Relaxed structures from a DFT study of cyclo[C(CCH)CCHCHCH] adsorbed on Al/Co-terminated CoAl(110)

They can include metastable forms and reference structures, such as a clean host or a free molecule. Learned potentials proposed many of the starting structures, and made any amorphous part.

A slab (Al32C7Co32H4), relaxed in rev-vdW-DF2 with the first 32 atoms held:
75
Lattice="9.8332 0 0 -3.2777 9.2708 0 0 0 25" pbc="T T F"
Al 0 0 6
Co 2.458 0 6
Al 4.917 0 6
Co 7.375 0 6
Co -0.819 2.318 6
Al 1.639 2.318 6
Co 4.097 2.318 6
Al 6.555 2.318 6
Al -1.639 4.635 6
Co 0.819 4.635 6
Al 3.278 4.635 6
Co 5.736 4.635 6
Co -2.458 6.953 6
Al 0 6.953 6
Co 2.458 6.953 6
Al 4.917 6.953 6
Co 0.819 1.159 8.007
Al 3.278 1.159 8.007
Co 5.736 1.159 8.007
Al 8.194 1.159 8.007
Al 0 3.477 8.007
Co 2.458 3.477 8.007
Al 4.917 3.477 8.007
Co 7.375 3.477 8.007
Co -0.819 5.794 8.007
Al 1.639 5.794 8.007
Co 4.097 5.794 8.007
Al 6.555 5.794 8.007
Al -1.639 8.112 8.007
Co 0.819 8.112 8.007
Al 3.278 8.112 8.007
Co 5.736 8.112 8.007
Al 0.002 0.012 10.036
Co 7.387 0.016 10.006
Al 1.619 2.321 9.992
Co 4.099 2.336 9.984
Al 6.552 2.31 10.025
Co 9.008 2.32 10.012
Co 0.831 4.627 10.027
Al 3.276 4.63 10.032
Co 5.73 4.629 9.994
Al 8.182 4.645 10.015
Co 2.458 6.945 10.006
Al 4.934 6.948 10.012
Co -2.451 6.961 9.996
Al 0.016 6.951 10.04
Co -0.826 9.25 9.994
Al 1.675 9.25 10.014
Al 3.333 1.096 11.842
Co 7.343 3.46 11.938
Co -0.823 5.814 11.945
Co 4.121 5.776 11.944
Co 2.411 3.369 12.047
Co 5.771 8.113 11.957
Co 5.721 1.091 12.065
Co 0.878 1.246 12.05
Al -0.098 3.534 12.095
Al 4.912 3.455 12.117
Al 1.657 5.772 12.115
Al 6.563 5.786 12.134
Al -1.627 8.111 12.109
Co 0.915 8.119 12.097
Al 3.371 8.065 12.052
Al 8.205 1.16 12.158
C 4.488 0.525 13.525
C 2.434 2.046 13.461
C 1.176 2.613 13.521
C 3.255 1.099 14.142
C 1.355 8.503 14.182
H 0.684 2.952 14.444
H 2.326 8.046 14.393
C 2.768 0.19 15.143
C 0.295 8.35 15.164
H 1.855 0.35 15.716
H 0.196 7.495 15.833

A slab (Al32C7Co32H4), relaxed in rev-vdW-DF2 with the first 32 atoms held:
75
Lattice="9.8332 0 0 -3.2777 9.2708 0 0 0 25" pbc="T T F"
Al 0 0 6
Co 2.458 0 6
Al 4.917 0 6
Co 7.375 0 6
Co -0.819 2.318 6
Al 1.639 2.318 6
Co 4.097 2.318 6
Al 6.555 2.318 6
Al -1.639 4.635 6
Co 0.819 4.635 6
Al 3.278 4.635 6
Co 5.736 4.635 6
Co -2.458 6.953 6
Al 0 6.953 6
Co 2.458 6.953 6
Al 4.917 6.953 6
Co 0.819 1.159 8.007
Al 3.278 1.159 8.007
Co 5.736 1.159 8.007
Al 8.194 1.159 8.007
Al 0 3.477 8.007
Co 2.458 3.477 8.007
Al 4.917 3.477 8.007
Co 7.375 3.477 8.007
Co -0.819 5.794 8.007
Al 1.639 5.794 8.007
Co 4.097 5.794 8.007
Al 6.555 5.794 8.007
Al -1.639 8.112 8.007
Co 0.819 8.112 8.007
Al 3.278 8.112 8.007
Co 5.736 8.112 8.007
Co 7.382 0.01 10.022
Al 1.622 2.321 9.986
Co 4.114 2.335 9.989
Al 6.556 2.305 10.049
Co 9.009 2.314 10.013
Co 0.823 4.628 10.001
Al 3.274 4.632 10.03
Co 5.731 4.631 9.991
Al 8.172 4.641 10.001
Al -0.006 6.94 10.005
Co 2.455 6.946 9.997
Al 4.932 6.948 10.014
Co -2.45 6.976 10.023
Co -0.83 9.234 9.998
Al 1.684 9.257 10.018
Al 0.012 0.011 10.05
Al 3.36 1.094 11.802
Co 7.341 3.493 11.945
Co -0.843 5.802 11.902
Co 4.117 5.788 11.942
Co 0.847 1.286 12.036
Co 2.394 3.381 12.035
Co 0.867 8.049 11.959
Co 5.759 8.107 11.956
Al 8.204 1.174 12.133
Al 4.91 3.48 12.077
Al -0.107 3.557 12.085
Al 1.655 5.753 12.079
Al 3.333 8.066 12.086
Co 5.746 1.087 12.159
Al 6.562 5.804 12.156
Al -1.634 8.147 12.389
C 2.234 1.815 13.363
C 1.182 2.682 13.507
C -0.129 8.784 13.684
C 3.246 0.953 13.925
C 1.186 8.238 13.97
C 5.413 0.096 14.138
C 4.663 1.316 14.102
H 0.754 2.998 14.467
H 1.352 7.292 14.489
H 4.994 2.237 14.587
H 6.342 -0.001 14.705

A slab (Al32C7Co32H4), relaxed in rev-vdW-DF2 with the first 32 atoms held:
75
Lattice="9.8332 0 0 -3.2777 9.2708 0 0 0 25" pbc="T T F"
Al 0 0 6
Co 2.458 0 6
Al 4.917 0 6
Co 7.375 0 6
Co -0.819 2.318 6
Al 1.639 2.318 6
Co 4.097 2.318 6
Al 6.555 2.318 6
Al -1.639 4.635 6
Co 0.819 4.635 6
Al 3.278 4.635 6
Co 5.736 4.635 6
Co -2.458 6.953 6
Al 0 6.953 6
Co 2.458 6.953 6
Al 4.917 6.953 6
Co 0.819 1.159 8.007
Al 3.278 1.159 8.007
Co 5.736 1.159 8.007
Al 8.194 1.159 8.007
Al 0 3.477 8.007
Co 2.458 3.477 8.007
Al 4.917 3.477 8.007
Co 7.375 3.477 8.007
Co -0.819 5.794 8.007
Al 1.639 5.794 8.007
Co 4.097 5.794 8.007
Al 6.555 5.794 8.007
Al -1.639 8.112 8.007
Co 0.819 8.112 8.007
Al 3.278 8.112 8.007
Co 5.736 8.112 8.007
Al 4.919 0.002 10.005
Co 7.361 0.006 10.015
Co -0.812 2.313 9.998
Al 1.634 2.308 10.022
Co 4.085 2.321 10.004
Al 6.565 2.308 10.03
Al -1.624 4.636 9.985
Co 0.857 4.625 10.046
Al 3.293 4.646 10.018
Co 5.744 4.655 9.991
Al -0.008 6.944 10.012
Co 2.46 6.941 10.023
Al 4.916 6.956 10.033
Co 7.369 6.952 10.003
Co -0.825 9.264 9.991
Al 6.548 9.262 10
Co 0.786 1.103 11.926
Co 7.46 3.524 11.914
Co -0.851 5.75 11.925
Co 0.828 8.113 11.904
Co 5.753 8.134 11.946
Co 5.712 1.113 12.016
Co 2.54 3.458 11.993
Al 5.071 3.494 12.001
Al 3.241 1.091 12.073
Al 8.182 1.173 12.129
Al 0.033 3.456 12.131
Co 4.067 5.724 12.052
Al -1.627 8.073 12.14
Al 3.308 8.088 12.092
Al 1.554 5.833 12.194
Al 6.537 5.809 12.168
C 3.631 2.791 13.419
C 4.736 1.946 13.51
C 3.052 5.218 13.652
C 2.864 3.797 14.08
H 5.184 1.794 14.504
C 2.133 5.936 14.496
H 2.067 7.023 14.562
C 1.891 3.741 15.133
C 1.473 5.033 15.388
H 1.575 2.833 15.644
H 0.746 5.329 16.144

A slab (Al32C7Co32H4), relaxed in rev-vdW-DF2 with the first 32 atoms held:
75
Lattice="9.8332 0 0 -3.2777 9.2708 0 0 0 25" pbc="T T F"
Al 0 0 6
Co 2.458 0 6
Al 4.917 0 6
Co 7.375 0 6
Co -0.819 2.318 6
Al 1.639 2.318 6
Co 4.097 2.318 6
Al 6.555 2.318 6
Al -1.639 4.635 6
Co 0.819 4.635 6
Al 3.278 4.635 6
Co 5.736 4.635 6
Co -2.458 6.953 6
Al 0 6.953 6
Co 2.458 6.953 6
Al 4.917 6.953 6
Co 0.819 1.159 8.007
Al 3.278 1.159 8.007
Co 5.736 1.159 8.007
Al 8.194 1.159 8.007
Al 0 3.477 8.007
Co 2.458 3.477 8.007
Al 4.917 3.477 8.007
Co 7.375 3.477 8.007
Co -0.819 5.794 8.007
Al 1.639 5.794 8.007
Co 4.097 5.794 8.007
Al 6.555 5.794 8.007
Al -1.639 8.112 8.007
Co 0.819 8.112 8.007
Al 3.278 8.112 8.007
Co 5.736 8.112 8.007
Co 2.448 0 10.034
Co -0.802 2.31 10.008
Al 1.649 2.326 9.988
Co 4.097 2.324 10.011
Al 6.566 2.325 9.979
Co 0.82 4.63 9.999
Al 3.276 4.63 10.039
Co 5.724 4.636 10
Al 8.177 4.637 10.009
Al 4.915 6.948 10.008
Co -2.456 6.968 10.02
Al -0.004 6.957 10.015
Co 2.447 6.95 10.012
Al 1.657 9.254 10.022
Co 4.107 9.266 9.994
Al 6.555 9.269 10.036
Co 5.836 1.215 11.902
Co 7.34 3.441 11.927
Co -0.812 5.779 11.907
Co 5.713 8.071 11.947
Al 3.466 1.081 12.035
Co 0.872 1.257 11.98
Co 2.411 3.364 12.036
Co 4.111 5.811 11.952
Co 0.827 8.034 11.996
Al 8.24 1.149 12.127
Al -0.091 3.528 12.095
Al 1.667 5.726 12.096
Al 6.566 5.762 12.138
Al 3.269 8.126 12.124
Al 4.897 3.487 12.153
Al -1.686 8.111 12.208
C 1.95 1.429 13.511
C 1.294 2.645 13.517
C -0.235 8.444 13.685
C 2.736 0.521 14.249
H 0.766 3.035 14.401
H 0.709 6.717 14.738
C 0.4 7.76 14.756
C 3.257 0.59 15.568
C 0.55 8.625 15.868
H 3.167 1.447 16.233
H 1.007 8.353 16.817

A slab (Al32C7Co32H4), relaxed in rev-vdW-DF2 with the first 32 atoms held:
75
Lattice="9.8332 0 0 -3.2777 9.2708 0 0 0 25" pbc="T T F"
Al 0 0 6
Co 2.458 0 6
Al 4.917 0 6
Co 7.375 0 6
Co -0.819 2.318 6
Al 1.639 2.318 6
Co 4.097 2.318 6
Al 6.555 2.318 6
Al -1.639 4.635 6
Co 0.819 4.635 6
Al 3.278 4.635 6
Co 5.736 4.635 6
Co -2.458 6.953 6
Al 0 6.953 6
Co 2.458 6.953 6
Al 4.917 6.953 6
Co 0.819 1.159 8.007
Al 3.278 1.159 8.007
Co 5.736 1.159 8.007
Al 8.194 1.159 8.007
Al 0 3.477 8.007
Co 2.458 3.477 8.007
Al 4.917 3.477 8.007
Co 7.375 3.477 8.007
Co -0.819 5.794 8.007
Al 1.639 5.794 8.007
Co 4.097 5.794 8.007
Al 6.555 5.794 8.007
Al -1.639 8.112 8.007
Co 0.819 8.112 8.007
Al 3.278 8.112 8.007
Co 5.736 8.112 8.007
Al 4.918 0.001 10.036
Al 9.826 0.015 10.009
Co -0.823 2.329 10
Al 1.636 2.305 9.979
Co 4.105 2.31 9.994
Al 6.56 2.321 10.008
Al -1.634 4.639 10.039
Co 0.814 4.634 10.011
Al 3.3 4.624 10.022
Co 5.735 4.647 10.012
Al -0.004 6.94 9.988
Co -2.453 6.954 9.999
Co 2.455 6.963 10.034
Al 4.912 6.955 10.015
Co -0.806 9.256 10.008
Co 4.085 9.264 10.02
Co 0.842 1.204 11.927
Co 5.768 1.195 11.947
Co 2.439 3.364 11.902
Co 5.754 8.11 11.907
Co 7.364 3.458 11.952
Al 1.776 5.644 12.035
Co 4.174 5.814 11.997
Co -0.729 5.877 12.037
Co 0.746 8.03 11.981
Al 3.303 1.12 12.127
Al 8.229 1.16 12.137
Al 4.901 3.481 12.123
Al 6.63 5.791 12.096
Al -1.716 8.18 12.095
Al -0.016 3.491 12.154
Al 3.264 8.157 12.207
C 0.947 6.96 13.513
C -0.42 7.168 13.518
C 3.438 6.68 13.686
C 2.064 6.525 14.252
H -0.965 7.537 14.401
H 5.381 6.37 14.74
C 4.295 6.315 14.759
C 2.174 6.017 15.574
C 3.529 5.893 15.874
H 1.336 5.821 16.241
H 3.939 5.558 16.826
